Relaxed structures: Fm-3m GdSb(100) on Pnma Ni2Si(101)

8 cells of GdSb(100) on 5 of Ni2Si(101), with [011] along [10-1]; the film is strained by +5.0% and −2.9% in the plane and −0.1% along its normal. The learned potential PET-MAD placed the film on the substrate, for up to three pairs of terminations. DFT then relaxed up to 6 Å on each side of the interface, with the rest of the substrate held and the rest of the film rigid, and the same atoms of each slab alone.

The interface (32 Gd, 120 Ni, 32 Sb and 60 Si atoms), relaxed in r2SCAN+rVV10:
244
Lattice="0 8.5488 0 -18.4899 0 0 0 0 35.84" pbc="T T F"
Si -17.564 2.954 6.739
Si -13.866 2.954 6.739
Si -10.168 2.954 6.739
Si -6.47 2.954 6.739
Si -2.772 2.954 6.739
Ni -15.714 1.335 7.02
Ni -12.017 1.335 7.02
Ni -8.319 1.335 7.02
Ni -4.62 1.335 7.02
Ni -0.923 1.335 7.02
Ni -17.565 5.243 7.336
Ni -13.867 5.243 7.336
Ni -10.169 5.243 7.336
Ni -6.471 5.243 7.336
Ni -2.773 5.243 7.336
Ni -15.712 7.258 7.306
Ni -12.014 7.258 7.306
Ni -8.316 7.258 7.306
Ni -4.618 7.258 7.306
Ni -0.92 7.258 7.306
Si -17.561 8.526 7.362
Si -13.863 8.526 7.362
Si -10.165 8.526 7.362
Si -6.467 8.526 7.362
Si -2.769 8.526 7.362
Ni -15.716 3.58 7.875
Ni -12.018 3.58 7.875
Ni -8.32 3.58 7.875
Ni -4.622 3.58 7.875
Ni -0.924 3.58 7.875
Ni -17.566 1.874 8.772
Ni -13.868 1.874 8.772
Ni -10.17 1.874 8.772
Ni -6.472 1.874 8.772
Ni -2.774 1.874 8.772
Si -15.715 5.613 8.821
Si -12.017 5.613 8.821
Si -8.319 5.613 8.821
Si -4.621 5.613 8.821
Si -0.923 5.613 8.821
Ni -17.564 6.948 9.134
Ni -13.866 6.948 9.134
Ni -10.168 6.948 9.134
Ni -6.471 6.948 9.134
Ni -2.772 6.948 9.134
Ni -15.717 0.247 9.246
Ni -12.019 0.247 9.246
Ni -8.321 0.247 9.246
Ni -4.623 0.247 9.246
Ni -0.925 0.247 9.246
Ni -17.564 4.3 9.621
Ni -13.866 4.3 9.621
Ni -10.168 4.3 9.621
Ni -6.47 4.3 9.621
Ni -2.772 4.3 9.621
Si -15.716 2.557 9.929
Si -12.018 2.557 9.929
Si -8.32 2.557 9.929
Si -4.622 2.557 9.929
Si -0.924 2.557 9.929
Si -17.566 0.142 10.611
Si -13.867 0.142 10.611
Si -10.169 0.142 10.611
Si -6.471 0.142 10.611
Si -2.773 0.142 10.611
Ni -15.717 6.946 10.894
Ni -12.019 6.946 10.894
Ni -8.321 6.946 10.894
Ni -4.623 6.946 10.894
Ni -0.925 6.946 10.894
Ni -17.567 2.444 11.295
Ni -13.869 2.444 11.295
Ni -10.171 2.444 11.295
Ni -6.473 2.444 11.295
Ni -2.775 2.444 11.295
Ni -15.716 4.376 11.331
Ni -12.018 4.376 11.331
Ni -8.32 4.376 11.331
Ni -4.622 4.376 11.331
Ni -0.924 4.376 11.331
Si -17.565 5.721 11.502
Si -13.867 5.721 11.502
Si -10.169 5.721 11.502
Si -6.471 5.721 11.502
Si -2.773 5.721 11.502
Ni -15.716 0.786 11.798
Ni -12.018 0.786 11.798
Ni -8.32 0.786 11.798
Ni -4.622 0.786 11.798
Ni -0.924 0.786 11.798
Ni -17.56 7.717 12.693
Ni -13.873 7.717 12.69
Ni -10.188 7.726 12.702
Ni -6.474 7.729 12.701
Ni -2.757 7.726 12.703
Si -15.716 2.768 12.992
Si -12.026 2.771 12.975
Si -8.331 2.77 12.965
Si -4.616 2.77 12.966
Si -0.917 2.772 12.973
Ni -10.188 4.142 13.149
Ni -2.759 4.142 13.148
Ni -17.561 4.138 13.172
Ni -13.871 4.138 13.173
Ni -6.473 4.141 13.181
Ni -15.715 6.054 13.246
Ni -12.035 6.062 13.243
Ni -8.361 6.059 13.195
Ni -4.587 6.06 13.19
Ni -0.909 6.062 13.238
Ni -17.577 1.578 13.698
Ni -13.857 1.577 13.697
Ni -10.181 1.592 13.704
Ni -6.476 1.585 13.659
Ni -2.762 1.594 13.7
Si -15.717 8.37 13.899
Si -12.03 8.39 13.901
Si -8.344 8.392 13.896
Si -4.604 8.393 13.895
Si -0.913 8.392 13.902
Si -6.473 6.04 14.437
Si -17.569 5.872 14.617
Si -13.866 5.867 14.624
Si -10.184 5.893 14.583
Si -2.763 5.903 14.57
Ni -11.995 4.08 14.931
Ni -8.363 4.101 14.876
Ni -4.585 4.108 14.872
Ni -0.949 4.081 14.924
Ni -15.717 4.09 14.957
Ni -17.568 8.185 15.313
Ni -13.866 8.177 15.306
Ni -10.196 8.215 15.335
Ni -2.751 8.225 15.333
Ni -6.475 8.27 15.293
Ni -15.718 1.543 15.402
Ni -8.334 1.552 15.422
Ni -4.616 1.559 15.411
Ni -12.021 1.516 15.468
Ni -0.924 1.521 15.469
Si -6.475 2.815 15.705
Ni -15.721 6.545 15.746
Ni -8.321 6.6 15.661
Ni -4.624 6.607 15.655
Si -17.584 2.823 15.802
Si -13.852 2.823 15.799
Si -10.159 2.811 15.836
Si -2.787 2.812 15.829
Ni -12.009 6.545 15.768
Ni -0.938 6.552 15.756
Ni -6.475 4.946 16.339
Ni -10.075 4.893 16.6
Ni -2.859 4.899 16.581
Ni -17.659 4.871 16.658
Ni -13.789 4.869 16.669
Si -15.72 8.487 17.017
Si -8.353 8.485 16.981
Si -4.596 8.501 16.973
Si -12.06 8.423 17.068
Si -0.884 8.426 17.06
Ni -8.174 3.263 17.315
Ni -4.765 3.256 17.304
Ni -17.544 1.206 17.385
Ni -13.887 1.198 17.37
Ni -10.224 1.203 17.436
Ni -6.478 1.208 17.369
Ni -2.722 1.208 17.437
Ni -15.718 3.145 17.35
Ni -11.96 3.216 17.383
Ni -0.997 3.232 17.381
Si -15.728 5.337 17.646
Si -4.757 5.553 17.633
Ni -17.466 7.14 17.649
Ni -13.979 7.144 17.642
Ni -6.462 7.206 17.555
Ni -2.821 7.151 17.649
Si -11.914 5.479 17.75
Si -1.034 5.51 17.75
Si -8.179 5.567 17.653
Ni -10.138 7.143 17.658
Sb -6.524 2.497 19.557
Sb -15.78 2.09 19.666
Sb -11.15 2.244 19.691
Sb -1.887 2.276 19.689
Gd -4.359 0.183 19.846
Gd -17.893 4.343 19.808
Gd -13.62 4.332 19.79
Gd -8.666 0.181 19.856
Sb -15.766 6.713 19.856
Gd -18.201 0.168 19.985
Gd -13.364 0.18 19.994
Sb -6.52 6.422 19.955
Sb -11.117 6.617 20.009
Sb -1.938 6.592 20.014
Gd -9.042 4.384 20.053
Gd -4.034 4.377 20.089
Gd -15.774 2.269 22.902
Gd -11.159 2.257 22.909
Gd -6.532 2.255 22.897
Gd -1.887 2.254 22.91
Sb -18.073 4.395 22.948
Sb -13.471 4.392 22.94
Sb -18.063 0.124 23.027
Sb -13.479 0.126 23.03
Sb -8.845 0.138 22.967
Sb -4.212 0.141 22.962
Gd -15.768 6.513 22.991
Gd -11.168 6.526 23.018
Gd -1.887 6.53 23.018
Gd -6.526 6.551 22.986
Sb -8.831 4.392 23.053
Sb -4.225 4.388 23.069
Sb -15.774 2.261 26.038
Sb -11.151 2.261 26.038
Sb -6.529 2.261 26.038
Sb -1.907 2.261 26.038
Sb -15.774 6.536 26.038
Sb -11.151 6.536 26.038
Sb -6.529 6.536 26.038
Sb -1.907 6.536 26.038
Gd -18.082 0.124 26.105
Gd -13.46 0.124 26.105
Gd -8.837 0.124 26.105
Gd -4.215 0.124 26.105
Gd -18.082 4.399 26.105
Gd -13.46 4.399 26.105
Gd -8.837 4.399 26.105
Gd -4.215 4.399 26.105
Gd -15.778 2.264 29.017
Gd -11.156 2.264 29.017
Gd -6.533 2.264 29.017
Gd -1.911 2.264 29.017
Gd -15.778 6.538 29.017
Gd -11.156 6.538 29.017
Gd -6.533 6.538 29.017
Gd -1.911 6.538 29.017
Sb -18.088 0.125 29.251
Sb -13.466 0.125 29.251
Sb -8.844 0.125 29.251
Sb -4.221 0.125 29.251
Sb -18.088 4.399 29.251
Sb -13.466 4.399 29.251
Sb -8.844 4.399 29.251
Sb -4.221 4.399 29.251

The strained slab of Fm-3m GdSb(100) alone (32 Gd and 32 Sb atoms), relaxed in r2SCAN+rVV10:
64
Lattice="0 8.5488 0 -18.4899 0 0 0 0 23.04" pbc="T T F"
Sb -15.783 2.256 6.764
Sb -11.16 2.256 6.764
Sb -6.538 2.256 6.764
Sb -1.915 2.256 6.764
Sb -15.783 6.53 6.764
Sb -11.16 6.53 6.764
Sb -6.538 6.53 6.764
Sb -1.915 6.53 6.764
Gd -18.094 0.119 6.98
Gd -13.471 0.119 6.98
Gd -8.849 0.119 6.98
Gd -4.226 0.119 6.98
Gd -18.094 4.393 6.98
Gd -13.471 4.393 6.98
Gd -8.849 4.393 6.98
Gd -4.226 4.393 6.98
Gd -15.781 2.254 9.916
Gd -11.159 2.254 9.916
Gd -6.536 2.254 9.916
Gd -1.914 2.254 9.916
Gd -15.781 6.529 9.916
Gd -11.159 6.529 9.916
Gd -6.536 6.529 9.916
Gd -1.914 6.529 9.916
Sb -18.093 0.117 9.994
Sb -13.47 0.117 9.994
Sb -8.848 0.117 9.994
Sb -4.225 0.117 9.994
Sb -18.093 4.392 9.994
Sb -13.47 4.392 9.994
Sb -8.848 4.392 9.994
Sb -4.225 4.392 9.994
Sb -15.78 2.251 13.022
Sb -11.157 2.251 13.022
Sb -6.535 2.251 13.022
Sb -1.912 2.251 13.022
Sb -15.78 6.525 13.022
Sb -11.157 6.525 13.022
Sb -6.535 6.525 13.022
Sb -1.912 6.525 13.022
Gd -18.088 0.114 13.09
Gd -13.466 0.114 13.09
Gd -8.843 0.114 13.09
Gd -4.221 0.114 13.09
Gd -18.088 4.388 13.09
Gd -13.466 4.388 13.09
Gd -8.843 4.388 13.09
Gd -4.221 4.388 13.09
Gd -15.784 2.253 16.001
Gd -11.162 2.253 16.001
Gd -6.539 2.253 16.001
Gd -1.917 2.253 16.001
Gd -15.784 6.527 16.001
Gd -11.162 6.527 16.001
Gd -6.539 6.527 16.001
Gd -1.917 6.527 16.001
Sb -18.094 0.115 16.235
Sb -13.472 0.115 16.235
Sb -8.85 0.115 16.235
Sb -4.227 0.115 16.235
Sb -18.094 4.389 16.235
Sb -13.472 4.389 16.235
Sb -8.85 4.389 16.235
Sb -4.227 4.389 16.235

The interface (32 Gd, 120 Ni, 32 Sb and 60 Si atoms), relaxed in r2SCAN+rVV10:
244
Lattice="0 8.5488 0 -18.4899 0 0 0 0 35.84" pbc="T T F"
Ni -17.564 1.71 6.884
Ni -13.866 1.71 6.884
Ni -10.168 1.71 6.884
Ni -6.47 1.71 6.884
Ni -2.772 1.71 6.884
Si -15.716 5.544 7.098
Si -12.018 5.544 7.098
Si -8.32 5.544 7.098
Si -4.622 5.544 7.098
Si -0.924 5.544 7.098
Ni -15.714 0.118 7.206
Ni -12.016 0.118 7.206
Ni -8.318 0.118 7.206
Ni -4.62 0.118 7.206
Ni -0.922 0.118 7.206
Ni -17.565 6.783 7.264
Ni -13.867 6.783 7.264
Ni -10.169 6.783 7.264
Ni -6.471 6.783 7.264
Ni -2.773 6.783 7.264
Ni -17.565 4.254 7.508
Ni -13.867 4.254 7.508
Ni -10.169 4.254 7.508
Ni -6.471 4.254 7.508
Ni -2.773 4.254 7.508
Si -15.714 2.715 7.595
Si -12.016 2.715 7.595
Si -8.318 2.715 7.595
Si -4.62 2.715 7.595
Si -0.922 2.715 7.595
Si -17.564 0.128 8.53
Si -13.866 0.128 8.53
Si -10.168 0.128 8.53
Si -6.47 0.128 8.53
Si -2.772 0.128 8.53
Ni -15.716 6.991 8.988
Ni -12.018 6.991 8.988
Ni -8.32 6.991 8.988
Ni -4.622 6.991 8.988
Ni -0.924 6.991 8.988
Ni -17.565 2.457 9.236
Ni -13.867 2.457 9.236
Ni -10.169 2.457 9.236
Ni -6.471 2.457 9.236
Ni -2.773 2.457 9.236
Ni -15.716 4.326 9.286
Ni -12.018 4.326 9.286
Ni -8.32 4.326 9.286
Ni -4.622 4.326 9.286
Ni -0.924 4.326 9.286
Si -17.564 5.678 9.434
Si -13.866 5.678 9.434
Si -10.168 5.678 9.434
Si -6.47 5.678 9.434
Si -2.772 5.678 9.434
Ni -15.716 0.793 9.777
Ni -12.018 0.793 9.777
Ni -8.32 0.793 9.777
Ni -4.622 0.793 9.777
Ni -0.924 0.793 9.777
Ni -17.566 7.662 10.638
Ni -13.868 7.662 10.638
Ni -10.17 7.662 10.638
Ni -6.472 7.662 10.638
Ni -2.774 7.662 10.638
Si -15.716 2.738 10.94
Si -12.018 2.738 10.94
Si -8.32 2.738 10.94
Si -4.622 2.738 10.94
Si -0.924 2.738 10.94
Ni -17.565 4.089 11.128
Ni -13.867 4.089 11.128
Ni -10.169 4.089 11.128
Ni -6.471 4.089 11.128
Ni -2.773 4.089 11.128
Ni -15.718 5.996 11.213
Ni -12.02 5.996 11.213
Ni -8.322 5.996 11.213
Ni -4.624 5.996 11.213
Ni -0.926 5.996 11.213
Ni -17.566 1.487 11.549
Ni -13.868 1.487 11.549
Ni -10.17 1.487 11.549
Ni -6.472 1.487 11.549
Ni -2.774 1.487 11.549
Si -15.716 8.341 11.816
Si -12.018 8.341 11.816
Si -8.32 8.341 11.816
Si -4.622 8.341 11.816
Si -0.924 8.341 11.816
Si -17.573 5.838 12.617
Si -13.881 5.83 12.625
Si -10.17 5.83 12.619
Si -6.459 5.83 12.625
Si -2.767 5.838 12.617
Ni -12.03 4.123 12.85
Ni -8.308 4.123 12.85
Ni -15.732 4.105 12.856
Ni -4.607 4.105 12.856
Ni -0.924 4.101 12.86
Ni -17.573 8.146 13.221
Ni -13.871 8.138 13.191
Ni -10.17 8.119 13.157
Ni -6.468 8.138 13.191
Ni -2.767 8.146 13.221
Ni -15.725 1.536 13.303
Ni -4.614 1.536 13.303
Ni -0.924 1.526 13.312
Ni -12.031 1.559 13.274
Ni -8.308 1.559 13.274
Si -13.88 2.893 13.524
Si -10.169 2.906 13.483
Si -6.459 2.892 13.524
Si -17.571 2.865 13.554
Si -2.768 2.865 13.554
Ni -15.734 6.486 13.819
Ni -12.036 6.478 13.819
Ni -8.304 6.478 13.819
Ni -4.605 6.486 13.819
Ni -0.925 6.485 13.831
Ni -17.57 4.844 14.684
Ni -13.88 4.849 14.707
Ni -6.459 4.849 14.707
Ni -2.769 4.844 14.684
Ni -10.169 4.86 14.69
Si -12.051 8.498 14.872
Si -8.287 8.498 14.872
Si -15.745 8.499 14.965
Si -4.594 8.498 14.965
Si -0.924 8.485 15
Ni -10.169 1.25 15.051
Ni -17.583 1.262 15.217
Ni -13.909 1.282 15.168
Ni -6.429 1.281 15.168
Ni -2.756 1.262 15.218
Ni -15.706 3.206 15.221
Ni -12.003 3.219 15.178
Ni -8.336 3.218 15.178
Ni -4.633 3.206 15.221
Ni -0.924 3.196 15.238
Ni -10.169 7.231 15.418
Ni -13.953 7.213 15.492
Ni -6.386 7.213 15.492
Ni -17.577 7.201 15.552
Ni -2.762 7.201 15.552
Si -15.715 5.537 15.945
Si -11.998 5.476 15.914
Si -8.34 5.476 15.914
Si -4.624 5.537 15.945
Si -0.924 5.521 15.941
Si -10.169 2.826 16.665
Si -17.523 3.033 16.71
Si -13.749 3.01 16.717
Si -6.59 3.009 16.717
Si -2.815 3.034 16.71
Ni -11.941 1.356 16.846
Ni -8.398 1.356 16.846
Ni -12.058 7.42 17.016
Ni -8.28 7.42 17.016
Ni -15.69 1.394 17.078
Ni -4.648 1.394 17.079
Ni -0.925 1.401 17.139
Si -17.556 0.107 17.296
Si -13.791 0.143 17.316
Si -6.547 0.143 17.316
Si -2.783 0.107 17.296
Ni -17.548 5.452 17.312
Ni -13.814 5.52 17.332
Ni -6.524 5.519 17.332
Ni -2.791 5.452 17.311
Ni -10.169 5.845 17.405
Ni -15.701 7.41 17.354
Ni -4.637 7.409 17.354
Ni -0.924 7.361 17.382
Ni -15.617 3.878 17.576
Ni -11.823 3.942 17.597
Ni -8.515 3.941 17.596
Ni -4.721 3.878 17.576
Ni -0.924 3.857 17.587
Si -10.169 8.44 17.565
Sb -0.922 0.319 19.609
Sb -10.167 4.423 19.572
Sb -14.991 0.255 19.681
Sb -5.343 0.256 19.679
Gd -12.685 2.339 19.703
Gd -7.647 2.341 19.702
Gd -17.169 2.559 19.665
Gd -3.164 2.56 19.665
Gd -12.359 6.744 19.658
Gd -7.974 6.743 19.658
Sb -14.736 4.696 19.756
Sb -5.596 4.698 19.757
Gd -17.164 6.648 19.815
Gd -3.169 6.649 19.815
Sb -0.921 4.637 19.881
Sb -10.166 0.472 20.032
Sb -17.096 2.461 22.822
Sb -12.489 2.453 22.846
Sb -7.843 2.453 22.845
Sb -3.236 2.462 22.822
Gd -14.785 4.604 22.824
Gd -10.165 4.593 22.811
Gd -5.549 4.604 22.824
Sb -12.48 6.727 22.83
Sb -7.852 6.728 22.83
Gd -14.796 0.324 22.859
Gd -10.167 0.311 22.945
Gd -5.534 0.324 22.859
Gd -0.923 0.341 22.861
Gd -0.92 4.601 22.882
Sb -17.107 6.762 22.89
Sb -3.225 6.761 22.89
Sb -14.789 0.327 25.913
Sb -10.167 0.327 25.913
Sb -5.544 0.327 25.913
Sb -0.922 0.327 25.913
Sb -14.789 4.601 25.913
Sb -10.167 4.601 25.913
Sb -5.544 4.601 25.913
Sb -0.922 4.601 25.913
Gd -17.097 2.465 25.98
Gd -12.475 2.465 25.98
Gd -7.852 2.465 25.98
Gd -3.23 2.465 25.98
Gd -17.097 6.739 25.98
Gd -12.475 6.739 25.98
Gd -7.852 6.739 25.98
Gd -3.23 6.739 25.98
Gd -14.793 0.33 28.892
Gd -10.171 0.33 28.892
Gd -5.548 0.33 28.892
Gd -0.926 0.33 28.892
Gd -14.793 4.604 28.892
Gd -10.171 4.604 28.892
Gd -5.548 4.604 28.892
Gd -0.926 4.604 28.892
Sb -17.104 2.465 29.126
Sb -12.481 2.465 29.126
Sb -7.859 2.465 29.126
Sb -3.236 2.465 29.126
Sb -17.104 6.74 29.126
Sb -12.481 6.74 29.126
Sb -7.859 6.74 29.126
Sb -3.236 6.74 29.126

The interface (32 Gd, 120 Ni, 32 Sb and 60 Si atoms), relaxed in r2SCAN+rVV10:
244
Lattice="0 8.5488 0 -18.4899 0 0 0 0 35.84" pbc="T T F"
Ni -15.717 3.513 6.56
Ni -12.019 3.513 6.56
Ni -8.321 3.513 6.56
Ni -4.623 3.513 6.56
Ni -0.925 3.513 6.56
Ni -17.564 1.841 7.23
Ni -13.866 1.841 7.23
Ni -10.167 1.841 7.23
Ni -6.47 1.841 7.23
Ni -2.772 1.841 7.23
Si -15.716 5.562 7.52
Si -12.018 5.562 7.52
Si -8.32 5.562 7.52
Si -4.622 5.562 7.52
Si -0.924 5.562 7.52
Ni -15.715 0.141 7.629
Ni -12.017 0.141 7.629
Ni -8.319 0.141 7.629
Ni -4.621 0.141 7.629
Ni -0.923 0.141 7.629
Ni -17.565 6.814 7.733
Ni -13.867 6.814 7.733
Ni -10.169 6.814 7.733
Ni -6.471 6.814 7.733
Ni -2.773 6.814 7.733
Ni -17.565 4.253 7.995
Ni -13.867 4.253 7.995
Ni -10.169 4.253 7.995
Ni -6.471 4.253 7.995
Ni -2.773 4.253 7.995
Si -15.714 2.387 8.397
Si -12.016 2.387 8.397
Si -8.318 2.387 8.397
Si -4.62 2.387 8.397
Si -0.922 2.387 8.397
Si -17.564 0.18 8.951
Si -13.866 0.18 8.951
Si -10.168 0.18 8.951
Si -6.47 0.18 8.951
Si -2.772 0.18 8.951
Ni -15.717 6.994 9.426
Ni -12.019 6.994 9.426
Ni -8.321 6.994 9.426
Ni -4.623 6.994 9.426
Ni -0.925 6.994 9.426
Ni -15.716 4.328 9.75
Ni -12.018 4.328 9.75
Ni -8.32 4.328 9.75
Ni -4.622 4.328 9.75
Ni -0.924 4.328 9.75
Ni -17.565 2.462 9.772
Ni -13.867 2.462 9.772
Ni -10.169 2.462 9.772
Ni -6.471 2.462 9.772
Ni -2.773 2.462 9.772
Si -17.564 5.694 9.91
Si -13.866 5.694 9.91
Si -10.168 5.694 9.91
Si -6.47 5.694 9.91
Si -2.772 5.694 9.91
Ni -15.716 0.793 10.258
Ni -12.018 0.793 10.258
Ni -8.319 0.793 10.258
Ni -4.622 0.793 10.258
Ni -0.923 0.793 10.258
Ni -17.566 7.696 11.089
Ni -13.868 7.696 11.089
Ni -10.17 7.696 11.089
Ni -6.472 7.696 11.089
Ni -2.774 7.696 11.089
Si -15.716 2.76 11.448
Si -12.018 2.76 11.448
Si -8.32 2.76 11.448
Si -4.622 2.76 11.448
Si -0.924 2.76 11.448
Ni -17.565 4.123 11.613
Ni -13.867 4.123 11.613
Ni -10.169 4.123 11.613
Ni -6.471 4.123 11.613
Ni -2.773 4.123 11.613
Ni -15.718 6.021 11.689
Ni -12.02 6.021 11.689
Ni -8.322 6.021 11.689
Ni -4.624 6.021 11.689
Ni -0.926 6.021 11.689
Ni -17.565 1.52 12.037
Ni -13.867 1.52 12.037
Ni -10.169 1.52 12.037
Ni -6.471 1.52 12.037
Ni -2.773 1.52 12.037
Si -15.716 8.341 12.314
Si -12.018 8.341 12.314
Si -8.32 8.341 12.314
Si -4.622 8.341 12.314
Si -0.924 8.341 12.314
Si -17.564 5.909 13.073
Si -13.865 5.887 13.094
Si -10.171 5.876 13.105
Si -6.473 5.886 13.096
Si -2.778 5.891 13.088
Ni -12.005 4.13 13.382
Ni -8.328 4.12 13.39
Ni -4.637 4.143 13.368
Ni -15.705 4.151 13.354
Ni -0.928 4.157 13.351
Ni -17.564 8.232 13.683
Ni -13.865 8.212 13.687
Ni -10.169 8.204 13.696
Ni -6.476 8.21 13.693
Ni -2.775 8.217 13.679
Ni -12.02 1.545 13.807
Ni -8.322 1.543 13.817
Ni -15.716 1.571 13.771
Ni -4.623 1.559 13.784
Ni -0.924 1.578 13.765
Si -17.563 2.911 13.927
Si -2.779 2.919 13.949
Si -13.861 2.903 13.984
Si -10.171 2.862 14.028
Si -6.475 2.877 14.011
Ni -15.719 6.55 14.241
Ni -0.925 6.559 14.226
Ni -12.024 6.543 14.265
Ni -8.32 6.536 14.264
Ni -4.619 6.548 14.251
Ni -17.568 4.822 15.113
Ni -2.763 4.841 15.148
Ni -10.175 4.82 15.173
Ni -6.463 4.837 15.153
Ni -13.881 4.85 15.156
Si -0.914 0.001 15.475
Si -15.74 8.537 15.475
Si -12.045 8.516 15.498
Si -8.31 8.509 15.476
Si -4.592 8.521 15.487
Ni -17.568 1.388 15.627
Ni -2.759 1.365 15.621
Ni -13.901 1.336 15.668
Ni -10.193 1.282 15.72
Ni -6.428 1.302 15.708
Ni -15.703 3.221 15.725
Ni -0.932 3.225 15.722
Ni -12.036 3.185 15.786
Ni -8.308 3.188 15.795
Ni -4.628 3.204 15.751
Ni -17.577 7.156 15.864
Ni -13.907 7.215 15.926
Ni -10.181 7.197 15.933
Ni -6.436 7.204 15.932
Ni -2.747 7.198 15.899
Si -15.781 5.506 16.346
Si -4.572 5.499 16.345
Si -0.89 5.523 16.321
Si -12.049 5.489 16.353
Si -8.311 5.494 16.35
Si -13.917 3.113 17.245
Si -10.173 3.108 17.241
Si -2.741 3.182 17.196
Si -17.573 3.297 17.155
Si -6.444 3.076 17.263
Si -17.561 0.088 17.484
Si -2.756 0.185 17.532
Ni -8.364 1.392 17.479
Si -13.897 0.197 17.632
Ni -11.926 1.468 17.629
Ni -4.612 1.532 17.648
Ni -15.813 1.561 17.625
Ni -0.827 1.563 17.639
Ni -6.442 5.344 17.64
Ni -8.287 7.368 17.638
Si -6.429 0.106 17.732
Ni -13.929 5.397 17.663
Ni -10.176 5.358 17.655
Ni -2.685 5.462 17.703
Ni -4.596 7.339 17.707
Ni -15.704 7.375 17.721
Ni -12.062 7.35 17.667
Ni -0.943 7.425 17.726
Ni -17.619 5.562 17.796
Si -10.181 8.534 17.816
Gd -8.152 4.054 19.663
Gd -12.612 4.024 19.836
Sb -1.11 5.965 19.848
Sb -15.095 6.079 19.911
Sb -5.748 6.202 19.941
Sb -5.806 1.846 19.992
Sb -14.972 1.857 20.035
Sb -10.423 1.865 19.961
Gd -3.578 3.931 20
Sb -10.416 6.219 20.006
Sb -1.188 1.904 20.121
Gd -17.294 3.826 20.11
Gd -3.376 8.228 20.237
Gd -17.389 8.264 20.221
Gd -12.732 8.246 20.267
Gd -8.115 8.309 20.271
Sb -8.098 3.974 23.029
Gd -15.015 1.837 23.134
Gd -1.17 1.827 23.15
Gd -10.409 1.877 23.137
Gd -5.788 1.856 23.131
Sb -12.712 3.978 23.076
Sb -3.479 3.975 23.133
Gd -15.014 6.09 23.09
Gd -10.393 6.088 23.119
Gd -5.807 6.092 23.092
Gd -1.163 6.082 23.097
Sb -17.335 3.969 23.178
Sb -17.335 8.222 23.219
Sb -12.705 8.249 23.244
Sb -3.482 8.228 23.229
Sb -8.102 8.266 23.244
Sb -15.028 1.833 26.207
Sb -10.406 1.833 26.207
Sb -5.784 1.833 26.207
Sb -1.161 1.833 26.207
Sb -15.028 6.107 26.207
Sb -10.406 6.107 26.207
Sb -5.784 6.107 26.207
Sb -1.161 6.107 26.207
Gd -17.337 3.97 26.275
Gd -12.714 3.97 26.275
Gd -8.092 3.97 26.275
Gd -3.469 3.97 26.275
Gd -17.337 8.245 26.275
Gd -12.714 8.245 26.275
Gd -8.092 8.245 26.275
Gd -3.469 8.245 26.275
Gd -15.033 1.835 29.186
Gd -10.41 1.835 29.186
Gd -5.788 1.835 29.186
Gd -1.165 1.835 29.186
Gd -15.033 6.109 29.186
Gd -10.41 6.109 29.186
Gd -5.788 6.109 29.186
Gd -1.165 6.109 29.186
Sb -17.343 3.971 29.42
Sb -12.721 3.971 29.42
Sb -8.098 3.971 29.42
Sb -3.476 3.971 29.42
Sb -17.343 8.245 29.42
Sb -12.721 8.245 29.42
Sb -8.098 8.245 29.42
Sb -3.476 8.245 29.42
